Relaxed structures: Cmmm Nb5B6(010) on Fm-3m Au(100)

4 cells of Nb5B6(010) on 5 of Au(100), with [001] along [01-3]; the film is strained by +3.1% and −1.5% in the plane and −0.1% along its normal. The learned potential PET-MAD placed the film on the substrate, for up to three pairs of terminations. DFT then relaxed up to 6 Å on each side of the interface, with the rest of the substrate held and the rest of the film rigid, and the same atoms of each slab alone.

The interface (30 Au, 48 B and 40 Nb atoms), relaxed in r2SCAN+rVV10:
118
Lattice="2.9074 5.8147 0 -5.8147 2.9074 0 0 0 48" pbc="T T F"
Au -1.451 1.448 7.308
Au -4.358 4.355 7.308
Au -1.451 4.355 7.308
Au 1.456 4.355 7.308
Au -1.451 7.262 7.308
Au -2.906 2.9 9.345
Au 0.001 2.9 9.345
Au -2.906 5.807 9.345
Au 0.001 5.807 9.345
Au -2.906 8.715 9.345
Au -1.447 1.457 11.413
Au -4.354 4.364 11.413
Au -1.447 4.364 11.413
Au 1.46 4.364 11.413
Au -1.447 7.271 11.413
Au -2.877 2.942 13.407
Au 0.045 2.882 13.421
Au -0.02 5.842 13.436
Au 2.881 5.79 13.449
Au -2.887 5.832 13.572
Au -1.368 4.092 15.441
Au -4.569 4.293 15.45
Au 1.352 4.601 15.48
Au -1.161 7.388 15.466
Au -1.406 1.445 16.359
Au -2.855 5.832 16.886
Au 0.684 2.125 18.128
Au -2.058 3.55 18.129
Au 2.178 5.196 18.138
Au -0.58 6.621 18.137
Nb -2.852 5.824 19.83
Nb -1.396 1.468 19.906
Nb -4.299 2.924 19.876
Nb 0.058 4.372 19.881
B 0.792 2.201 20.693
B -2.123 3.653 20.694
B 2.242 5.095 20.69
B -0.675 6.547 20.689
B -0.667 2.926 21.634
B -3.574 4.38 21.616
B 0.784 5.822 21.631
B -2.123 7.276 21.61
Nb 0.062 0.739 22.391
Nb -2.853 2.194 22.392
Nb 1.516 3.647 22.392
Nb -1.398 5.102 22.392
Nb -0.668 2.921 24.241
Nb -3.576 4.374 24.241
Nb 0.786 5.827 24.241
Nb -2.122 7.281 24.241
B 0.059 0.739 24.961
B -2.849 2.193 24.961
B 1.512 3.647 24.961
B -1.395 5.1 24.961
B -1.395 1.468 25.927
B -4.303 2.921 25.927
B 0.058 4.375 25.927
B -2.849 5.829 25.927
Nb 0.785 2.195 26.824
Nb -2.122 3.648 26.824
Nb 2.239 5.102 26.824
Nb -0.668 6.556 26.824
B -1.396 1.467 27.724
B -4.303 2.921 27.724
B 0.058 4.375 27.724
B -2.85 5.828 27.724
B 0.057 0.74 28.689
B -2.85 2.194 28.689
B 1.511 3.647 28.689
B -1.397 5.101 28.689
Nb -0.67 2.92 29.423
Nb -3.577 4.374 29.423
Nb 0.784 5.828 29.423
Nb -2.123 7.281 29.423
Nb 0.057 0.74 31.243
Nb -2.85 2.194 31.243
Nb 1.511 3.647 31.243
Nb -1.397 5.101 31.243
B -0.669 2.92 31.98
B -3.577 4.374 31.98
B 0.784 5.827 31.98
B -2.123 7.281 31.98
B 0.784 2.194 33.033
B -2.123 3.647 33.033
B 2.238 5.101 33.033
B -0.67 6.555 33.033
Nb -1.396 1.466 33.768
Nb -4.303 2.92 33.768
Nb 0.058 4.374 33.768
Nb -2.849 5.827 33.768
Nb 0.784 2.194 35.589
Nb -2.123 3.647 35.589
Nb 2.238 5.101 35.589
Nb -0.669 6.555 35.589
B -1.397 1.467 36.32
B -4.304 2.921 36.32
B 0.056 4.374 36.32
B -2.851 5.828 36.32
B 0.054 0.741 37.278
B -2.853 2.195 37.278
B 1.508 3.648 37.278
B -1.4 5.102 37.278
Nb -0.672 2.922 38.173
Nb -3.579 4.376 38.173
Nb 0.781 5.829 38.173
Nb -2.126 7.283 38.173
B 0.054 0.739 39.065
B -2.853 2.193 39.065
B 1.508 3.647 39.065
B -1.399 5.1 39.065
B -1.4 1.465 40.021
B -4.307 2.918 40.021
B 0.054 4.372 40.021
B -2.853 5.826 40.021
Nb 0.782 2.193 40.709
Nb -2.126 3.646 40.709
Nb 2.235 5.1 40.709
Nb -0.672 6.554 40.709

The strained slab of Cmmm Nb5B6(010) alone (48 B and 40 Nb atoms), relaxed in r2SCAN+rVV10:
88
Lattice="2.9074 5.8147 0 -5.8147 2.9074 0 0 0 34.56" pbc="T T F"
Nb -1.39 1.47 6.869
Nb -4.297 2.923 6.869
Nb 0.064 4.377 6.869
Nb -2.844 5.831 6.869
B 0.791 2.196 7.588
B -2.117 3.65 7.588
B 2.244 5.104 7.588
B -0.663 6.557 7.588
B -0.663 2.923 8.573
B -3.57 4.377 8.573
B 0.791 5.831 8.573
B -2.116 7.284 8.573
Nb 0.064 0.743 9.334
Nb -2.843 2.196 9.334
Nb 1.518 3.65 9.334
Nb -1.39 5.104 9.334
Nb -0.663 2.923 11.193
Nb -3.57 4.377 11.193
Nb 0.791 5.831 11.193
Nb -2.116 7.284 11.193
B 0.064 0.742 11.91
B -2.843 2.196 11.91
B 1.518 3.65 11.91
B -1.39 5.103 11.91
B -1.39 1.47 12.876
B -4.297 2.924 12.876
B 0.064 4.378 12.876
B -2.843 5.831 12.876
Nb 0.791 2.198 13.773
Nb -2.116 3.651 13.773
Nb 2.245 5.105 13.773
Nb -0.663 6.559 13.773
B -1.391 1.47 14.672
B -4.298 2.924 14.672
B 0.063 4.377 14.672
B -2.844 5.831 14.672
B 0.063 0.743 15.638
B -2.845 2.197 15.638
B 1.516 3.65 15.638
B -1.391 5.104 15.638
Nb -0.664 2.923 16.372
Nb -3.571 4.377 16.372
Nb 0.79 5.831 16.372
Nb -2.118 7.284 16.372
Nb 0.063 0.743 18.192
Nb -2.845 2.197 18.192
Nb 1.516 3.65 18.192
Nb -1.391 5.104 18.192
B -0.664 2.923 18.929
B -3.571 4.377 18.929
B 0.79 5.83 18.929
B -2.117 7.284 18.929
B 0.79 2.197 19.981
B -2.118 3.65 19.981
B 2.243 5.104 19.981
B -0.664 6.558 19.981
Nb -1.39 1.469 20.717
Nb -4.298 2.923 20.717
Nb 0.063 4.377 20.717
Nb -2.844 5.83 20.717
Nb 0.79 2.197 22.537
Nb -2.118 3.65 22.537
Nb 2.244 5.104 22.537
Nb -0.664 6.558 22.537
B -1.392 1.47 23.269
B -4.299 2.924 23.269
B 0.062 4.377 23.269
B -2.845 5.831 23.269
B 0.06 0.744 24.226
B -2.848 2.197 24.226
B 1.513 3.651 24.226
B -1.394 5.105 24.226
Nb -0.667 2.925 25.122
Nb -3.574 4.378 25.122
Nb 0.787 5.832 25.122
Nb -2.12 7.286 25.122
B 0.06 0.742 26.014
B -2.848 2.196 26.014
B 1.513 3.65 26.014
B -1.394 5.103 26.014
B -1.394 1.468 26.97
B -4.302 2.921 26.97
B 0.059 4.375 26.97
B -2.848 5.829 26.97
Nb 0.787 2.196 27.657
Nb -2.12 3.649 27.657
Nb 2.241 5.103 27.657
Nb -0.667 6.557 27.657

The interface (30 Au, 48 B and 40 Nb atoms), relaxed in r2SCAN+rVV10:
118
Lattice="2.9074 5.8147 0 -5.8147 2.9074 0 0 0 48" pbc="T T F"
Au -1.451 1.448 7.285
Au -4.358 4.355 7.285
Au -1.451 4.355 7.285
Au 1.456 4.355 7.285
Au -1.451 7.262 7.285
Au -2.906 2.9 9.322
Au 0.001 2.9 9.322
Au -2.906 5.807 9.322
Au 0.001 5.807 9.322
Au -2.906 8.715 9.322
Au -1.447 1.457 11.39
Au -4.354 4.364 11.39
Au -1.447 4.364 11.39
Au 1.46 4.364 11.39
Au -1.447 7.271 11.39
Au -2.877 2.927 13.439
Au -0.011 2.899 13.445
Au -2.914 5.846 13.448
Au 0.001 5.822 13.392
Au -2.89 8.707 13.446
Au -4.348 4.36 15.424
Au -1.482 1.396 15.491
Au -1.421 4.439 15.49
Au 1.385 4.408 15.486
Au -1.378 7.254 15.499
Au -0.063 2.8 17.47
Au -2.809 3.039 17.51
Au -3.026 5.917 17.477
Au -2.792 8.662 17.503
Au -0.045 5.829 18.035
Nb -0.778 0.808 19.888
Nb -3.759 2.227 19.887
Nb 0.706 3.634 19.893
Nb -2.269 5.058 19.896
B -1.522 2.932 20.711
B -4.429 4.385 20.691
B -0.072 5.84 20.701
B -2.982 7.292 20.7
B -0.063 2.223 21.593
B -2.985 3.638 21.592
B 1.386 5.128 21.566
B -1.53 6.552 21.568
Nb -2.258 1.474 22.504
Nb -5.166 2.932 22.503
Nb -0.79 4.389 22.505
Nb -3.698 5.839 22.506
B -0.071 2.207 23.406
B -2.978 3.655 23.405
B 1.383 5.114 23.401
B -1.525 6.565 23.401
B -1.525 2.932 24.37
B -4.432 4.385 24.375
B -0.071 5.839 24.372
B -2.978 7.293 24.37
Nb -0.798 0.751 25.104
Nb -3.705 2.205 25.104
Nb 0.656 3.659 25.104
Nb -2.251 5.112 25.104
Nb -1.525 2.932 26.924
Nb -4.432 4.386 26.924
Nb -0.071 5.839 26.924
Nb -2.978 7.293 26.924
B -0.797 0.751 27.661
B -3.705 2.204 27.661
B 0.656 3.658 27.661
B -2.251 5.112 27.661
B -2.251 1.478 28.714
B -5.159 2.932 28.714
B -0.798 4.386 28.714
B -3.705 5.839 28.714
Nb -0.07 2.205 29.449
Nb -2.978 3.658 29.449
Nb 1.383 5.112 29.449
Nb -1.524 6.566 29.449
Nb -2.251 1.478 31.269
Nb -5.159 2.932 31.269
Nb -0.797 4.386 31.269
Nb -3.705 5.839 31.269
B -0.07 2.204 32.004
B -2.977 3.658 32.004
B 1.384 5.112 32.004
B -1.523 6.565 32.004
B -1.524 2.933 32.97
B -4.431 4.386 32.97
B -0.07 5.84 32.97
B -2.977 7.294 32.97
Nb -0.796 0.752 33.867
Nb -3.704 2.206 33.867
Nb 0.657 3.66 33.867
Nb -2.25 5.113 33.867
B -1.524 2.932 34.766
B -4.432 4.386 34.766
B -0.071 5.84 34.766
B -2.978 7.293 34.766
B -0.071 2.205 35.732
B -2.978 3.659 35.732
B 1.383 5.112 35.732
B -1.525 6.566 35.732
Nb -2.251 1.479 36.456
Nb -5.159 2.933 36.456
Nb -0.798 4.386 36.456
Nb -3.705 5.84 36.456
Nb -0.069 2.204 38.274
Nb -2.977 3.657 38.274
Nb 1.384 5.111 38.274
Nb -1.523 6.565 38.274
B -2.251 1.477 39.011
B -5.159 2.93 39.011
B -0.797 4.384 39.011
B -3.705 5.838 39.011
B -0.799 0.749 40.026
B -3.706 2.203 40.026
B 0.655 3.656 40.026
B -2.252 5.11 40.026
Nb -1.525 2.931 40.739
Nb -4.433 4.385 40.739
Nb -0.071 5.839 40.739
Nb -2.979 7.292 40.739

The strained slab of Cmmm Nb5B6(010) alone (48 B and 40 Nb atoms), relaxed in r2SCAN+rVV10:
88
Lattice="2.9074 5.8147 0 -5.8147 2.9074 0 0 0 34.56" pbc="T T F"
Nb -0.797 0.752 6.896
Nb -3.705 2.206 6.896
Nb 0.656 3.659 6.896
Nb -2.251 5.113 6.896
B -1.524 2.932 7.566
B -4.432 4.386 7.566
B -0.071 5.84 7.566
B -2.978 7.293 7.566
B -0.071 2.206 8.495
B -2.978 3.659 8.495
B 1.383 5.113 8.495
B -1.524 6.567 8.495
Nb -2.251 1.479 9.43
Nb -5.159 2.933 9.43
Nb -0.798 4.386 9.43
Nb -3.705 5.84 9.43
B -0.071 2.206 10.324
B -2.978 3.659 10.324
B 1.383 5.113 10.324
B -1.524 6.567 10.324
B -1.524 2.933 11.288
B -4.432 4.386 11.288
B -0.071 5.84 11.288
B -2.978 7.293 11.288
Nb -0.798 0.752 12.022
Nb -3.705 2.206 12.022
Nb 0.656 3.659 12.022
Nb -2.251 5.113 12.022
Nb -1.524 2.933 13.842
Nb -4.432 4.386 13.842
Nb -0.071 5.84 13.842
Nb -2.978 7.294 13.842
B -0.797 0.751 14.579
B -3.705 2.205 14.579
B 0.656 3.659 14.579
B -2.251 5.112 14.579
B -2.251 1.479 15.632
B -5.159 2.933 15.632
B -0.797 4.386 15.632
B -3.705 5.84 15.632
Nb -0.07 2.205 16.367
Nb -2.977 3.659 16.367
Nb 1.384 5.113 16.367
Nb -1.524 6.566 16.367
Nb -2.251 1.479 18.188
Nb -5.158 2.933 18.188
Nb -0.797 4.386 18.188
Nb -3.705 5.84 18.188
B -0.069 2.205 18.923
B -2.977 3.659 18.923
B 1.384 5.112 18.923
B -1.523 6.566 18.923
B -1.523 2.933 19.889
B -4.431 4.387 19.889
B -0.07 5.841 19.889
B -2.977 7.294 19.889
Nb -0.796 0.753 20.786
Nb -3.703 2.207 20.786
Nb 0.658 3.66 20.786
Nb -2.25 5.114 20.786
B -1.524 2.933 21.685
B -4.431 4.387 21.685
B -0.07 5.84 21.685
B -2.978 7.294 21.685
B -0.071 2.206 22.651
B -2.978 3.659 22.651
B 1.383 5.113 22.651
B -1.524 6.567 22.651
Nb -2.251 1.48 23.375
Nb -5.159 2.934 23.375
Nb -0.798 4.387 23.375
Nb -3.705 5.841 23.375
Nb -0.069 2.204 25.193
Nb -2.977 3.658 25.193
Nb 1.384 5.112 25.193
Nb -1.523 6.565 25.193
B -2.251 1.477 25.93
B -5.158 2.931 25.93
B -0.797 4.385 25.93
B -3.705 5.838 25.93
B -0.799 0.75 26.944
B -3.706 2.203 26.944
B 0.655 3.657 26.944
B -2.252 5.111 26.944
Nb -1.525 2.932 27.657
Nb -4.432 4.386 27.657
Nb -0.071 5.839 27.657
Nb -2.979 7.293 27.657
